Relaxed crystal structures

Tm6C3Te2 (C2/m), relaxed in r2SCAN+rVV10:
{"group": "C2/m", "cell": {"a": 6.335, "b": 10.987, "c": 7.254, "beta": 107.09}, "sites": [["Tm", "4i", 0.272, 0, 0.8202], ["Tm", "8j", 0.2279, 0.1671, 0.1836], ["C", "2a", 0, 0, 0], ["C", "4g", 0, 0.3298, 0], ["Te", "4h", 0, 0.1657, 0.5]]}

Tm2SbTe3 (P-4m2), relaxed in r2SCAN+rVV10:
{"group": "P-4m2", "cell": {"a": 4.305, "c": 8.939}, "sites": [["Sb", "1a", 0, 0, 0], ["Te", "1b", 0.5, 0.5, 0], ["Tm", "2g", 0, 0.5, 0.2743], ["Te", "2g", 0, 0.5, 0.626]]}

Tm5Te8 (R-3m), relaxed in r2SCAN+rVV10:
{"group": "R-3m", "cell": {"a": 8.471, "c": 20.948}, "sites": [["Tm", "3a", 0, 0, 0], ["Tm", "9e", 0.5, 0, 0], ["Tm", "3b", 0, 0, 0.5], ["Te", "6c", 0, 0, 0.2501], ["Te", "18h", 0.5025, 0.4975, 0.2477]]}

Tm13Te20 (P2/m), relaxed in r2SCAN+rVV10:
{"group": "P2/m", "cell": {"a": 7.373, "b": 21.343, "c": 7.414, "beta": 109.5}, "sites": [["Tm", "1a", 0, 0, 0], ["Tm", "2j", 0.5, 0.3008, 0], ["Tm", "1g", 0.5, 0, 0.5], ["Tm", "2k", 0, 0.0997, 0.5], ["Tm", "2l", 0.5, 0.2016, 0.5], ["Tm", "2k", 0, 0.3007, 0.5], ["Tm", "2l", 0.5, 0.4035, 0.5], ["Tm", "1f", 0, 0.5, 0.5], ["Te", "2m", 0.7474, 0, 0.2452], ["Te", "4o", 0.2496, 0.1, 0.2482], ["Te", "4o", 0.7496, 0.1998, 0.2484], ["Te", "4o", 0.2481, 0.2998, 0.2459], ["Te", "4o", 0.7508, 0.4, 0.245], ["Te", "2n", 0.2443, 0.5, 0.2508]]}

Tm13Te20 (P2/m), relaxed in r2SCAN:
{"group": "P2/m", "cell": {"a": 7.421, "b": 21.47, "c": 7.465, "beta": 109.43}, "sites": [["Tm", "1a", 0, 0, 0], ["Tm", "2j", 0.5, 0.3009, 0], ["Tm", "1g", 0.5, 0, 0.5], ["Tm", "2k", 0, 0.1, 0.5], ["Tm", "2l", 0.5, 0.2012, 0.5], ["Tm", "2k", 0, 0.3007, 0.5], ["Tm", "2l", 0.5, 0.4034, 0.5], ["Tm", "1f", 0, 0.5, 0.5], ["Te", "2m", 0.7511, 0, 0.2481], ["Te", "4o", 0.2494, 0.0994, 0.2507], ["Te", "4o", 0.7495, 0.2005, 0.2509], ["Te", "4o", 0.2515, 0.2997, 0.2485], ["Te", "4o", 0.7509, 0.3994, 0.2476], ["Te", "2n", 0.2454, 0.5, 0.255]]}

Tm12SbTe20 (P2/m), relaxed in r2SCAN+rVV10:
{"group": "P2/m", "cell": {"a": 7.4, "b": 21.436, "c": 7.375, "beta": 109.5}, "sites": [["Tm", "1a", 0, 0, 0], ["Tm", "2j", 0.5, 0.2985, 0], ["Tm", "1g", 0.5, 0, 0.5], ["Tm", "2k", 0, 0.0994, 0.5], ["Tm", "2l", 0.5, 0.2009, 0.5], ["Tm", "2k", 0, 0.3004, 0.5], ["Tm", "2l", 0.5, 0.402, 0.5], ["Sb", "1f", 0, 0.5, 0.5], ["Te", "2m", 0.7479, 0, 0.2451], ["Te", "4o", 0.2496, 0.0998, 0.248], ["Te", "4o", 0.7501, 0.1995, 0.2482], ["Te", "4o", 0.2483, 0.2991, 0.2454], ["Te", "4o", 0.75, 0.3994, 0.2459], ["Te", "2n", 0.2475, 0.5, 0.2482]]}

Tm16BiTe26 (C2/m), relaxed in r2SCAN+rVV10:
{"group": "C2/m", "cell": {"a": 7.41, "b": 55.915, "c": 7.382, "beta": 109.51}, "sites": [["Bi", "2c", 0, 0, 0.5], ["Tm", "4h", 0, 0.4621, 0.5], ["Tm", "4h", 0, 0.0774, 0.5], ["Tm", "4h", 0, 0.3845, 0.5], ["Tm", "4h", 0, 0.1545, 0.5], ["Tm", "4h", 0, 0.3075, 0.5], ["Tm", "4h", 0, 0.2307, 0.5], ["Tm", "4g", 0, 0.4218, 0], ["Tm", "4g", 0, 0.1926, 0], ["Te", "4i", 0.2593, 0, 0.2445], ["Te", "8j", 0.7487, 0.0398, 0.244], ["Te", "8j", 0.2493, 0.0778, 0.2468], ["Te", "8j", 0.7502, 0.1162, 0.2487], ["Te", "8j", 0.2497, 0.1544, 0.2482], ["Te", "8j", 0.7483, 0.1927, 0.2453], ["Te", "8j", 0.2494, 0.2309, 0.2481]]}

Tm16SbTe26 (C2), relaxed in r2SCAN+rVV10:
{"group": "C2", "cell": {"a": 7.393, "b": 55.633, "c": 7.392, "beta": 109.51}, "sites": [["Sb", "2b", 0, 0.5347, 0.5], ["Tm", "2b", 0, -0.0004, 0.5], ["Tm", "2b", 0, 0.4624, 0.5], ["Tm", "2b", 0, 0.0772, 0.5], ["Tm", "2b", 0, 0.9231, 0.5], ["Tm", "2b", 0, 0.6148, 0.5], ["Tm", "2b", 0, 0.3852, 0.5], ["Tm", "2b", 0, 0.1541, 0.5], ["Tm", "2b", 0, 0.8461, 0.5], ["Tm", "2b", 0, 0.6923, 0.5], ["Tm", "2b", 0, 0.3078, 0.5], ["Tm", "2b", 0, 0.2306, 0.5], ["Tm", "2b", 0, 0.7695, 0.5], ["Tm", "2a", 0, 0.5774, 0], ["Tm", "2a", 0, 0.4233, 0], ["Tm", "2a", 0, 0.1923, 0], ["Tm", "2a", 0, 0.8078, 0], ["Te", "4c", 0.2455, -0.0004, 0.2469], ["Te", "4c", 0.7491, 0.0383, 0.2476], ["Te", "4c", 0.7519, 0.9614, 0.245], ["Te", "4c", 0.248, 0.0769, 0.2456], ["Te", "4c", 0.2481, 0.923, 0.2452], ["Te", "4c", 0.7496, 0.1157, 0.2479], ["Te", "4c", 0.7492, 0.8845, 0.2481], ["Te", "4c", 0.2497, 0.1539, 0.2482], ["Te", "4c", 0.2497, 0.8462, 0.2481], ["Te", "4c", 0.7479, 0.1924, 0.2452], ["Te", "4c", 0.7482, 0.8077, 0.2454], ["Te", "4c", 0.2494, 0.2308, 0.248], ["Te", "4c", 0.2495, 0.7693, 0.248]]}

Tm11Sb2Te20 (P2/m), relaxed in r2SCAN+rVV10:
{"group": "P2/m", "cell": {"a": 7.4, "b": 21.413, "c": 7.386, "beta": 109.65}, "sites": [["Tm", "1a", 0, 0, 0], ["Tm", "2j", 0.5, 0.2989, 0], ["Tm", "1g", 0.5, 0, 0.5], ["Tm", "2k", 0, 0.0993, 0.5], ["Tm", "2l", 0.5, 0.2009, 0.5], ["Tm", "2k", 0, 0.2995, 0.5], ["Sb", "2l", 0.5, 0.4061, 0.5], ["Tm", "1f", 0, 0.5, 0.5], ["Te", "2m", 0.7474, 0, 0.2447], ["Te", "4o", 0.2491, 0.1, 0.248], ["Te", "4o", 0.7492, 0.1993, 0.248], ["Te", "4o", 0.2475, 0.3, 0.2449], ["Te", "4o", 0.7502, 0.4002, 0.2464], ["Te", "2n", 0.2448, 0.5, 0.2449]]}

Tm11Sb2Te20 (P2/m), relaxed in r2SCAN:
{"group": "P2/m", "cell": {"a": 7.44, "b": 21.536, "c": 7.444, "beta": 109.57}, "sites": [["Tm", "1a", 0, 0, 0], ["Tm", "2j", 0.5, 0.2988, 0], ["Tm", "1g", 0.5, 0, 0.5], ["Tm", "2k", 0, 0.0995, 0.5], ["Tm", "2l", 0.5, 0.2006, 0.5], ["Tm", "2k", 0, 0.2994, 0.5], ["Sb", "2l", 0.5, 0.4058, 0.5], ["Tm", "1f", 0, 0.5, 0.5], ["Te", "2m", 0.7506, 0, 0.2474], ["Te", "4o", 0.249, 0.0993, 0.2505], ["Te", "4o", 0.7492, 0.2, 0.2505], ["Te", "4o", 0.2504, 0.2997, 0.2473], ["Te", "4o", 0.7501, 0.3996, 0.2493], ["Te", "2n", 0.2468, 0.5, 0.2499]]}
